Relaxed structures from a DFT study of an O vacancy near the interface of amorphous HfO2 on amorphous InGaZnO4

They can include metastable forms and reference structures, such as a clean host or a free molecule. Learned potentials proposed many of the starting structures, and made any amorphous part.

A periodic cell (Ga40Hf80In40O319Zn40, charge +1, net moment 1 μB), relaxed in HSE06:
519
Lattice="11 11 0 -11 11 0 0 0 26.3517" pbc="T T T"
O -4.946 8.421 0.113
O 6.054 8.414 0.101
O -3.111 12.056 0.058
O 7.874 12.058 0.058
In -9.285 9.33 0.242
In 1.724 9.32 0.232
O 4.377 5.717 0.415
O 4.371 16.733 0.429
O -5.821 11.098 0.477
O 5.189 11.088 0.468
Ga 0.877 4.347 0.719
O -7.573 8.288 0.66
O 3.431 8.275 0.662
Ga 0.883 15.335 0.716
In -1.476 2.158 0.875
O -0.608 5.605 0.868
In -1.45 13.146 0.881
O -0.591 16.618 0.889
Zn -5.779 13.032 0.998
Zn 5.239 13.025 0.989
O 0.216 7.962 1.129
O 0.185 18.986 1.124
O -3.323 9.78 1.516
O 7.666 9.781 1.513
Zn -4.027 7.494 1.593
Zn 6.982 7.477 1.559
O -3.807 5.425 1.671
O -3.808 16.413 1.673
In -6.169 9.568 1.804
In 4.856 9.559 1.799
O 0.751 10.291 1.849
In -1.285 9.527 1.862
O -10.261 10.304 1.86
In -9.118 12.047 1.911
In 1.894 12.036 1.881
In -1.298 20.535 1.863
O 0.807 2.874 2.009
O 1.853 5.4 1.976
Zn -3.732 11.593 2.042
O 0.788 13.843 1.987
O 1.851 16.368 1.986
Zn 7.274 11.589 2.07
Ga -1.99 5.513 2.203
In 3.638 6.61 2.158
O 3.656 13.145 2.198
O -7.351 13.158 2.21
Ga -1.993 16.506 2.216
In 3.631 17.61 2.188
O -2.218 7.444 2.311
O -2.228 18.436 2.325
O -4.393 13.421 2.363
O 6.6 13.415 2.379
Ga 0.663 6.786 2.493
Ga 0.643 17.764 2.452
O -1.758 3.674 2.617
O -1.749 14.668 2.623
O -1.754 11.899 2.663
O 9.243 11.91 2.666
O 5.355 7.733 2.75
O -5.656 7.753 2.775
O -7.8 10.449 2.822
O 3.221 10.446 2.799
Zn 2.94 3.789 2.893
Zn 2.958 14.776 2.892
Zn -4.813 15.212 2.886
Zn 6.187 15.225 2.873
O 1.975 18.829 3.102
O 1.99 7.837 3.174
O -5.145 10.844 3.378
O 5.869 10.821 3.402
O 4.511 4.912 3.47
O 4.507 15.892 3.462
O -0.534 5.929 3.632
Ga -9.369 9.617 3.56
Ga 1.667 9.635 3.572
O -0.53 16.921 3.634
Zn -6.761 11.932 3.704
Zn 4.263 11.924 3.682
In 0.097 3.85 3.791
Zn -2.848 13.444 3.802
Zn 8.152 13.46 3.821
In 0.114 14.845 3.778
O -0.709 9.281 3.926
O -0.735 20.294 3.925
O -9.793 11.61 4.099
O 1.219 11.584 4.073
O -3.356 5.977 4.532
In -1.905 7.588 4.513
O -3.33 16.943 4.535
In -1.896 18.584 4.517
O 1.99 4.033 4.584
In -0.811 11.353 4.577
In 10.179 11.366 4.591
O 2.004 14.975 4.59
In 5.812 7.095 4.677
In -5.229 7.169 4.735
Ga -4.162 10.358 4.82
Ga 6.831 10.334 4.865
O 3.659 17.823 4.938
O 3.728 6.854 4.991
O -3.736 8.628 4.974
O 7.246 8.594 5.008
O -4.197 14.242 5.035
O 6.794 14.247 5.051
O -0.803 2.654 5.197
O -2.817 11.627 5.232
O 8.173 11.623 5.248
O -0.737 13.603 5.181
O -8.969 9.421 5.419
O -7.251 12.689 5.403
O 3.761 12.667 5.398
In 3.625 4.844 5.539
O 2.17 9.507 5.465
In 3.627 15.831 5.546
Ga -3.758 4.806 5.888
Ga -3.724 15.775 5.909
In 2.023 11.627 6.027
Zn -5.541 13.13 6.044
In -8.999 11.62 6.075
Zn 5.455 13.136 6.059
Ga 2.97 19.006 6.11
Ga 3 8.02 6.152
O -5.38 5.608 6.302
O -5.029 11.068 6.302
O -5.349 16.577 6.329
O 5.989 11.058 6.352
O -1.119 7.479 6.468
O -0.015 10.708 6.478
O -1.086 18.472 6.456
O -0.063 21.736 6.501
O -6.283 8.466 6.7
Zn 0.356 8.758 6.796
Zn 0.366 19.786 6.754
Ga -0.375 3.049 6.946
O 4.662 8.511 6.868
Ga -0.305 14.008 6.92
Ga -3.257 11.928 7.067
Ga 7.739 11.963 7.083
O 1.766 7.378 7.319
O -2.695 4.878 7.399
Ga -6.171 10.148 7.417
O 0.098 15.718 7.424
O -2.638 15.845 7.398
O 1.8 18.405 7.373
O 0.06 4.75 7.491
Ga 4.767 10.228 7.478
O 0.995 1.919 7.577
O 3.302 4.47 7.56
Ga -1.262 6.064 7.579
O 1.067 12.861 7.581
O 3.299 15.48 7.568
Ga -1.214 17.049 7.565
Zn -5.508 6.954 7.725
Zn 5.581 6.997 7.692
O -7.903 10.707 7.68
O -1.747 13.112 7.734
O -4.489 13.22 7.695
O 6.468 13.222 7.711
O -1.812 2.159 7.771
Zn 1.757 5.6 8.143
O -2.564 10.565 8.085
O 8.425 10.6 8.114
Zn 1.756 16.589 8.09
In -0.604 11.338 8.414
In 10.383 11.377 8.438
O -3.891 7.3 8.706
O 7.202 7.274 8.672
O 0.462 9.459 8.83
O 0.575 20.52 8.834
In -3.228 3.446 8.918
In -3.093 14.355 8.922
O -5.327 10.406 8.997
Zn 2.044 2.291 9.112
O 5.638 10.386 9.07
Ga -6.535 15.377 9.056
O 4.601 6.26 9.222
Ga -8.652 10.007 9.242
Zn 2.079 13.147 9.159
In -3.583 9.221 9.262
In 7.539 9.185 9.263
Ga 4.18 15.51 9.269
O 4.449 17.432 9.262
O -0.734 17.626 9.311
O -0.927 6.668 9.354
Zn -5.463 12.335 9.46
Zn 5.506 12.369 9.455
O -7.017 13.641 9.487
O 3.943 13.633 9.551
O -4.776 15.385 9.927
Ga -0.406 8.328 10.036
O 3.616 8.753 10.022
O -7.429 8.903 10.027
Ga 1.988 9.575 9.977
O 6.068 15.484 9.986
Ga -0.114 19.296 10.048
O 2.384 16.334 10.119
O 2.187 5.619 10.152
O 2.196 11.324 10.267
O -8.884 11.492 10.252
O -3.766 12.853 10.284
O 7.161 12.956 10.289
O -0.853 11.901 10.374
O 10.073 11.902 10.396
In 6.438 6.52 10.519
Ga 3.377 6.969 10.49
Ga 3.107 18.112 10.546
In -4.741 6.609 10.551
O -1.939 14.915 10.594
O -1.736 19.978 10.586
O -2.097 3.954 10.66
O -1.916 9.138 10.654
Ga -1.48 5.67 10.822
Ga -1.325 16.642 10.768
O 1.374 2.824 10.87
O 1.178 8.207 11.017
O 6.475 8.733 11.047
O 1.439 13.649 10.954
O -4.626 8.782 11.104
Ga -6.184 9.84 11.148
Ga 4.922 9.81 11.062
O 1.354 18.848 11.072
O 5.077 11.629 11.338
O -6.023 11.667 11.298
In -2.585 11.586 11.38
In 8.309 11.674 11.375
Zn -10.373 11.596 11.542
In -7.66 12.876 11.537
Ga 1.663 4.472 11.6
O -2.903 6.468 11.634
Zn 0.672 11.75 11.597
In 3.448 12.815 11.599
Ga 1.712 15.332 11.647
O -2.773 17.386 11.605
Zn -4.228 14.246 11.685
Zn 6.792 14.381 11.691
O 4.676 6.669 11.847
O -0.079 5.216 11.906
O -6.504 6.721 11.879
O 0.015 16.146 11.913
O 3.474 3.965 12.044
O 3.515 14.886 12.141
In -1.168 3.244 12.501
In -1.213 14.251 12.515
In -2.387 19.437 12.54
In -2.527 8.46 12.604
O 0.279 10.071 12.611
O 0.29 20.944 12.564
O 4.196 9.377 12.736
O -6.866 9.405 12.812
Ga 4.504 5.166 12.867
O -3.061 13.13 12.889
O 7.929 13.165 12.9
Ga 4.444 16.213 12.901
Ga 0.958 8.41 12.983
O 8.088 10.492 13.004
Ga 1.047 19.318 12.962
O -2.954 10.508 13.061
O -4.796 15.459 13.123
O -0.203 1.581 13.165
O -0.232 12.628 13.229
O 6.168 15.523 13.153
O -0.682 7.533 13.335
O 2.637 12.017 13.321
O -8.367 12.065 13.306
O -0.608 18.464 13.345
O 1.943 6.777 13.372
Zn -5.564 8.249 13.5
Zn 5.522 8.255 13.458
O 2.005 17.712 13.467
O 1.168 3.959 13.56
O 1.228 14.928 13.603
Zn -3.299 5.796 13.737
Zn -3.255 16.785 13.711
O 7.225 7.621 13.787
O -3.864 7.622 13.873
O -1.636 4.63 13.992
Zn 10.306 10.741 13.959
Zn -0.728 10.782 14.004
O -1.612 15.628 14.006
Hf 0.193 5.762 14.101
Zn 3.282 10.317 14.131
Hf 0.245 16.719 14.135
Zn -7.788 10.361 14.164
Hf 1.432 2.166 14.457
Hf 1.452 13.136 14.487
Hf 7.427 11.976 14.633
O 4.246 5.523 14.667
O 1.816 8.887 14.732
Hf -3.579 11.978 14.655
O 4.25 16.529 14.722
O 1.817 19.863 14.762
O -5.339 13.274 15.095
O 5.658 13.262 15.09
Hf 2.963 7.172 15.209
O 4.708 8.213 15.291
Hf 2.973 18.155 15.286
O -6.312 8.229 15.352
O -2.032 10.911 15.425
O 8.98 10.906 15.376
Hf -5.353 15.25 15.417
Hf 5.648 15.239 15.42
O -10.326 11.342 15.506
O 0.677 11.344 15.536
O -3.673 5.192 15.68
O -4.916 10.842 15.737
O 6.096 10.832 15.716
O -2.544 13.38 15.719
O 8.44 13.369 15.716
O -3.671 16.199 15.658
O 1.627 5.715 15.764
O -8.121 13.648 15.84
O 1.648 16.668 15.84
O 0.094 2.813 15.916
O -0.809 6.03 15.898
O 2.898 13.631 15.856
O 0.121 13.817 15.942
O -0.791 17.023 15.911
O 3.359 10.736 16.038
O -7.671 10.767 16.062
Hf -1.82 4.285 16.195
Hf -1.82 15.294 16.204
Hf -6.476 12.27 16.537
Hf 4.528 12.259 16.534
Hf -0.991 1.175 16.57
Hf -0.982 12.188 16.597
Hf 1.311 9.748 16.718
Hf -9.7 9.751 16.724
Hf -5.158 9.041 16.789
Hf 5.829 9.037 16.761
O -3.481 8.054 16.941
O 7.51 8.061 16.936
O 2.407 7.869 17.101
O -0.191 8.27 17.132
O -0.202 19.268 17.143
O 2.389 18.866 17.151
O -5.625 15.293 17.343
Hf 0.602 6.421 17.421
O 5.379 15.292 17.351
Hf 1.764 3.351 17.483
Hf 1.765 14.365 17.487
Hf 0.592 17.42 17.452
O -0.114 4.35 17.639
O -0.126 15.348 17.663
O -0.516 10.615 17.822
O 10.487 10.618 17.805
O -5.902 7.416 17.924
O 5.09 7.416 17.903
O -2.687 4.632 17.961
O -5.149 12.477 18.048
O 5.852 12.476 18.043
O -2.702 15.639 17.962
Hf -1.955 8.762 18.141
Hf -1.96 19.766 18.143
Hf -4.253 6.115 18.17
Hf -4.255 17.125 18.173
O -1.658 1.989 18.297
O 2.268 10.272 18.344
O -1.673 12.984 18.315
O -7.529 13.283 18.258
O 3.47 13.284 18.265
O -8.745 10.265 18.359
O 2.103 5.16 18.523
O -5.9 9.93 18.521
O 5.106 9.929 18.501
O -3.041 10.403 18.568
O 7.969 10.419 18.56
O 2.098 16.156 18.558
O 1.033 1.982 18.652
O 1.03 12.988 18.652
Hf -7.46 8.508 19.022
Hf 3.549 8.508 19.005
O -2.871 7.194 19.209
Hf -5.783 14.215 19.158
Hf 5.216 14.214 19.16
O -2.876 18.201 19.21
Hf -1.166 3.781 19.298
O -0.407 6.142 19.309
Hf -1.173 14.775 19.313
O -0.415 17.144 19.328
Hf 9.677 11.418 19.642
O -5.157 5.292 19.711
O 1.672 7.78 19.67
Hf 6.318 11.257 19.744
Hf -1.327 11.408 19.653
Hf -8.441 11.842 19.686
Hf 2.559 11.849 19.681
O -5.165 16.298 19.705
O 1.666 18.778 19.699
Hf -4.688 11.253 19.752
O -1.012 8.983 19.968
O -1.014 19.996 19.965
O -4.165 13.507 20.178
O 6.838 13.504 20.172
Hf 1.382 5.777 20.354
O -6.445 12.276 20.371
O 4.558 12.275 20.369
Hf 1.376 16.776 20.377
O -2.357 4.774 20.538
O -2.369 15.773 20.541
O -8.002 9.928 20.618
O 2.998 9.925 20.607
O -10.472 11.183 20.614
O 0.529 11.177 20.612
O 0.432 4.04 20.708
O -6.741 7.599 20.665
O 4.264 7.602 20.651
O 0.417 15.039 20.724
O -1.292 2.203 20.753
O -1.293 13.194 20.761
O -6.829 14.83 20.79
O 4.173 14.831 20.796
Hf -1.738 6.681 20.911
O -2.894 11.171 20.927
O 8.112 11.176 20.921
Hf -1.742 17.677 20.919
Hf 0.807 9.128 21.028
Hf 0.796 20.133 21.041
O -5.01 9.922 21.444
O 5.993 9.922 21.433
O -8.725 13.003 21.383
O 2.276 13.005 21.379
Hf 4.671 5.723 21.59
Hf 4.672 16.722 21.597
Hf -3.474 3.554 21.737
O 0.17 7.032 21.732
Hf -3.48 14.551 21.746
O 0.16 18.034 21.75
Hf 0.386 2.241 21.868
O -3.078 7.826 21.866
Hf 0.387 13.236 21.868
O -3.078 18.829 21.865
O 2.546 5.932 21.968
O 2.545 16.93 21.985
Hf 4.19 9.225 22.241
O -4.487 5.215 22.288
Hf -6.812 9.225 22.253
Hf -6.875 13.332 22.319
Hf 4.126 13.332 22.318
O -4.49 16.217 22.285
Hf -3.095 9.776 22.392
Hf 7.905 9.78 22.386
O 2.084 8.686 22.593
O -0.924 9.558 22.572
O 2.082 19.69 22.602
O -0.924 20.561 22.572
O -6.963 11.229 22.845
O 4.038 11.222 22.835
O -2.042 5.637 22.858
O -4.841 13.427 22.888
O 6.16 13.429 22.881
O -2.047 16.636 22.86
O -5.907 7.391 23.091
O 5.089 7.389 23.083
O 4.147 4.287 23.203
O 4.15 15.287 23.212
O -2.298 2.907 23.253
O -2.296 13.901 23.253
Hf 1.539 6.96 23.434
Hf 1.539 17.965 23.445
O 0.603 0.824 23.454
O 0.397 3.394 23.523
O 0.607 11.818 23.451
O 0.397 14.39 23.523
Hf -3.744 6.726 23.558
Hf -3.746 17.729 23.558
O -2.486 11.112 24.017
O 8.509 11.118 24.013
O -3.739 8.762 24.115
O 7.252 8.769 24.107
Hf -1.306 4.421 24.342
O -7.741 13.119 24.301
O 3.255 13.107 24.291
Hf -1.308 15.418 24.341
Hf -0.596 10.416 24.368
Hf 10.397 10.422 24.371
O -7.031 9.271 24.5
O 3.967 9.265 24.496
O 0.103 6.025 24.582
O -4.878 11.309 24.582
O 6.118 11.315 24.572
Hf -3.686 12.989 24.574
Hf 7.309 12.995 24.569
O 0.1 17.023 24.588
O 2.96 6.341 24.686
O 2.962 17.347 24.695
O -5.103 5.854 24.888
O 0.625 8.632 24.891
Hf -6.875 11.241 24.869
Hf 4.123 11.235 24.859
O -5.1 16.852 24.881
O 0.621 19.637 24.893
Hf 1.198 2.066 25.002
Hf 1.201 13.069 24.993
Hf 3.991 4.353 25.164
Hf 3.999 15.368 25.173
O -2.494 6.346 25.252
Hf -6.416 7.431 25.312
Hf 4.584 7.422 25.298
O -2.498 17.354 25.255
O -2.754 3.595 25.606
O -2.76 14.6 25.599
O -5.441 14.082 25.738
O 5.562 14.086 25.736
Hf -3.711 10.021 25.782
Hf 7.28 10.028 25.777
O -0.21 0.81 25.921
O -0.256 3.338 25.938
Hf -0.83 7.271 25.857
O -1.683 9.242 25.889
O -0.201 11.812 25.917
O -0.258 14.345 25.933
Hf -0.836 18.279 25.85
O -1.696 20.246 25.881
O 2.252 3.7 26.001
O 2.26 14.693 25.998
O -8.626 11.383 26.12
O 2.38 11.374 26.112
Zn -4.142 4.819 26.224
Zn -4.158 15.805 26.227
